Relaxed surfaces of TiZnN2 (P21)

Miller indices refer to the conventional cell with roughly a = 6.5 Å, b = 5.2 Å, c = 5.7 Å, beta = 90.3°. A slab's termination, or an adsorbate's site, needn't be the most stable one. Unless it was free, the lattice is the bulk crystal's, which may come from another functional.

A (101) slab (24 N, 12 Ti and 12 Zn atoms), relaxed in r2SCAN+rVV10:
48
Lattice="5.2094 0 0 0 8.5198 0 0 0 26.8493" pbc="T T F"
N 2.023 6.024 7.432
Ti 2.585 4.295 7.71
Zn 0.107 5.963 7.698
N 4.431 4.238 7.796
N 2.066 0.586 8.354
Ti 2.597 7.416 8.671
Zn 0.204 0.621 8.756
N 4.55 7.352 8.87
N 1.909 3.717 9.362
Ti 5.171 3.664 9.493
Zn 2.654 1.843 9.777
N 4.633 1.949 9.913
N 1.918 6.873 10.521
Ti 5.176 6.743 10.579
Zn 2.6 4.918 10.886
N 4.653 4.96 10.856
Zn 0.003 1.338 11.697
N 2.041 1.281 11.698
N 4.522 7.891 12.009
Ti 2.56 8.005 11.975
N 2.053 4.274 12.667
Zn 0.046 4.391 12.751
Ti 2.589 2.562 13.042
N 4.525 2.517 13.197
N 1.92 7.416 13.653
Ti 5.193 7.371 13.807
Zn 2.65 5.542 14.099
N 4.658 5.658 14.182
N 1.917 2.042 14.84
Ti 5.164 1.927 14.874
Zn 2.608 0.075 15.152
N 4.646 0.132 15.152
N 2.049 4.973 15.993
Zn 5.205 5.015 15.963
N 4.523 3.06 16.328
Ti 2.571 3.189 16.271
N 2.028 7.984 16.937
Zn 0.049 8.089 17.073
Ti 2.567 6.268 17.356
N 4.514 6.216 17.488
N 1.945 2.581 17.98
Zn 2.808 0.792 18.093
Ti 5.202 2.516 18.178
N 4.671 0.827 18.495
Ti 5.19 5.637 19.139
N 1.827 5.694 19.054
Zn 2.712 3.97 19.151
N 4.628 3.908 19.417

A (001) slab (16 N, 8 Ti and 8 Zn atoms), relaxed in r2SCAN+rVV10:
32
Lattice="5.2094 0 0 0 6.463 0 0 0 24.2506" pbc="T T F"
Ti 2.627 0.012 7.415
N 4.427 6.394 7.429
N 4.665 3.268 7.51
Zn 2.788 3.254 7.793
Zn 5.203 1.577 8.304
Ti 5.169 4.812 8.29
N 1.937 4.951 8.25
N 2.037 1.528 8.365
N 4.66 4.847 10.2
N 4.519 1.468 10.311
Ti 2.592 1.575 10.259
Zn 2.627 4.794 10.25
N 2.059 3.11 11.1
N 1.916 0.003 11.238
Zn 0.041 3.161 11.213
Ti 5.162 6.378 11.16
Zn 2.646 3.108 13.037
N 4.521 6.267 13.013
Ti 2.557 6.355 13.091
N 4.664 3.16 13.151
N 1.915 4.801 13.94
Zn 0.022 1.475 14
Ti 5.197 4.695 13.992
N 2.056 1.422 14.05
Zn 2.598 4.692 15.946
N 4.642 4.741 15.886
N 4.542 1.319 16
Ti 2.564 1.457 15.96
Zn 0.183 3.015 16.458
N 2.06 3.002 16.741
Ti 0.022 6.258 16.836
N 1.822 6.338 16.822

A (10-1) slab (24 N, 12 Ti and 12 Zn atoms), relaxed in r2SCAN+rVV10:
48
Lattice="5.2094 0 0 0 8.6655 0 0 0 26.6819" pbc="T T F"
N 2.06 3.623 7.415
Zn 0.194 3.853 7.671
N 4.663 5.616 7.834
Zn 2.776 5.303 7.955
Ti 5.181 0.603 8.381
N 1.81 0.602 8.514
N 4.553 2.291 8.665
Ti 2.55 2.457 8.723
Ti 5.193 6.206 9.449
N 1.934 6.307 9.495
N 4.513 8.081 9.699
Ti 2.534 8.052 9.829
N 2.056 3.082 10.426
Zn 0.062 3.046 10.573
Zn 2.603 4.903 10.875
N 4.648 4.995 10.883
Zn 0.003 8.642 11.639
N 2.034 8.566 11.577
Zn 2.64 1.857 11.872
N 4.648 1.813 12.01
Ti 5.159 5.526 12.618
N 1.908 5.547 12.742
N 4.52 7.266 12.975
Ti 2.583 7.392 13.014
Ti 5.188 2.393 13.668
N 1.915 2.519 13.707
N 4.513 4.238 13.94
Ti 2.554 4.259 14.064
N 2.043 7.972 14.672
Zn 0.035 7.928 14.81
Zn 2.608 1.143 15.043
N 4.638 1.219 15.105
N 2.044 4.791 15.799
Zn 5.207 4.882 15.807
Zn 2.666 6.739 16.108
N 4.66 6.703 16.256
Ti 5.139 1.733 16.853
N 1.908 1.704 16.983
N 4.539 3.478 17.187
Ti 2.588 3.579 17.233
Ti 5.154 7.328 17.959
N 1.949 7.494 18.017
N 4.415 0.517 18.168
Ti 2.576 0.516 18.301
Zn 0.171 4.482 18.727
N 2.059 4.169 18.848
Zn 2.798 5.932 19.01
N 4.665 6.162 19.267

A (203) slab (56 N, 28 Ti and 28 Zn atoms), relaxed in r2SCAN+rVV10:
112
Lattice="5.2094 0 0 0 22.2866 0 0 0 26.2802" pbc="T T F"
Ti 2.597 20.051 7.342
Ti 2.6 3.32 7.413
N 4.442 19.971 7.433
N 2.069 21.735 7.393
N 4.445 3.232 7.471
N 2.033 5.065 7.486
Zn 0.117 4.941 7.74
Zn 0.165 21.656 7.74
N 1.919 2.403 8.901
Ti 5.126 18.962 8.939
Zn 2.664 0.497 8.977
Ti 5.181 2.316 9.02
Ti 2.605 6.172 8.985
N 2.075 7.892 9.002
N 4.644 17.246 8.982
N 1.922 19.127 8.954
N 4.649 0.553 9.083
N 4.429 11.505 9.143
Ti 2.585 11.553 9.071
N 2.017 13.311 9.117
N 4.556 6.062 9.164
Zn 2.762 17.31 9.275
Zn 0.214 7.833 9.415
Zn 0.092 13.234 9.356
Zn 2.606 3.275 10.648
N 4.66 3.314 10.615
N 1.914 10.715 10.601
Ti 2.589 14.398 10.608
N 2.031 16.143 10.607
Zn 0.039 16.299 10.624
N 4.503 19.881 10.629
Ti 2.56 20.005 10.611
Ti 5.181 5.118 10.716
N 1.922 5.261 10.682
Zn 2.659 8.802 10.674
Ti 5.173 10.647 10.717
N 2.036 21.825 10.71
Zn 5.201 21.847 10.712
N 4.638 8.887 10.823
N 4.525 14.359 10.773
N 1.921 19.077 12.129
Ti 2.589 0.527 12.277
N 2.055 2.282 12.257
N 4.525 5.952 12.347
Ti 2.561 6.073 12.343
Zn 2.604 11.584 12.332
N 4.652 11.671 12.289
Ti 5.166 13.481 12.339
N 1.918 13.576 12.308
Zn 2.646 17.145 12.258
N 4.651 17.254 12.325
Ti 5.183 19.008 12.264
N 4.524 0.451 12.416
Zn 0.048 2.372 12.362
N 2.045 7.884 12.436
Zn 0.008 7.945 12.457
Zn 2.612 19.95 13.823
N 4.65 20.01 13.844
Zn 2.652 3.236 13.919
N 1.92 5.157 13.864
Ti 2.561 14.413 13.942
Zn 5.209 16.31 13.948
Ti 5.166 21.821 13.937
N 1.92 21.942 13.934
N 4.66 3.325 14.023
Ti 5.194 5.081 14.003
Ti 2.579 8.886 14.016
N 2.047 10.64 13.955
Zn 0.042 10.749 14.022
N 4.523 14.318 13.972
N 2.047 16.223 13.991
N 4.526 8.817 14.151
N 1.92 13.535 15.508
N 2.034 19.007 15.458
N 4.526 0.346 15.599
Ti 2.576 0.49 15.565
Zn 0.001 2.332 15.632
Zn 2.596 6.047 15.568
N 4.641 6.07 15.57
Ti 2.568 17.248 15.563
Zn 0.055 19.092 15.606
N 2.055 2.294 15.665
Ti 5.165 7.889 15.669
N 1.899 8.013 15.651
Zn 2.644 11.595 15.656
N 4.636 11.751 15.674
Ti 5.194 13.496 15.672
N 4.519 17.179 15.679
Zn 2.696 14.661 16.924
Zn 2.819 20.061 16.865
Zn 0.158 10.584 17.005
N 1.824 16.389 17.137
N 1.952 21.832 17.116
N 2.044 5.054 17.197
N 4.622 14.583 17.164
Ti 5.19 16.341 17.209
Ti 2.576 3.291 17.26
Zn 0.059 5.11 17.303
N 4.527 8.767 17.326
Ti 2.522 8.932 17.341
N 2.039 10.648 17.298
N 4.679 20.002 17.279
Ti 0 21.722 17.295
N 4.524 3.204 17.379
Zn 2.721 0.666 18.541
Zn 2.77 6.238 18.54
N 4.638 0.542 18.794
N 1.84 2.375 18.809
N 1.837 7.923 18.848
Ti 5.205 2.288 18.867
N 4.674 6.159 18.887
Ti 5.201 7.843 18.938
